Computed properties of Na3CaBiSe4 (P-43m)

This crystal was modelled from Na3CaYSe4 (P-43m; itself a randomly generated crystal) by replacing Y by Bi.

Method
We optimised the atoms and lattice with plane-wave PBEsol in VASP, keeping the symmetry. We then ran the hybrid HSE06@PBE (GPAW) and rSCAN (GPAW) on the result. For comparison we relaxed it with the machine-learned potential SevenNet-l3i5.

Computing times, on virtual CPUs of a shared server
Method | k-points | One run
PBEsol (VASP) | 4×4×4 | not given
rSCAN (GPAW) | 4×4×4 | 3.2 min on 2 CPUs
HSE06@PBE (GPAW) | 2×2×2 | 42 s on 2 CPUs
SevenNet-l3i5 | n/a | under 1 s on 1 CPU
One run is the wall time to compute the 9-atom cell from scratch, at fixed geometry with those k-points, plus any analysis of its bands, orbitals and charges, which differs between methods.

Spin-orbit coupling is left out of the properties listed below, though the crystal holds Bi.

Structure
data_Na3CaBiSe4
_symmetry_space_group_name_H-M 'P-43m'
_symmetry_Int_Tables_number 215
_cell_length_a 6.561
_cell_length_b 6.561
_cell_length_c 6.561
_cell_angle_alpha 90
_cell_angle_beta 90
_cell_angle_gamma 90
loop_
_atom_site_label
_atom_site_fract_x
_atom_site_fract_y
_atom_site_fract_z
Na1 0 0 0.5
Ca1 0 0 0
Se1 0.2492 0.2492 0.7508
Bi1 0.5 0.5 0.5

Bi has 4 Se at 2.85 Å.

Properties
Band gap (eV): PBEsol gives 1.92, HSE06@PBE gives 2.51, rSCAN gives 2.21
Formation energy (eV/atom): PBEsol gives −0.807, SevenNet-l3i5 gives −0.855
Volume per atom (Å³): PBEsol gives 31.39, SevenNet-l3i5 gives 32.93
Mean static permittivity: PBEsol gives 11.3
Bulk modulus (GPa): PBEsol gives 33, SevenNet-l3i5 gives 27
Harmonic-mean electron mass (m_e): PBEsol gives 0.588
Long-wavelength refractive index: PBEsol gives 2.36
Shear modulus (GPa): PBEsol gives 6, SevenNet-l3i5 gives 7

In PBEsol the gap is nearly direct; the valence edge is mainly Se p.

Stability
At 0 K, PBEsol finds no imaginary vibration at the zone centre.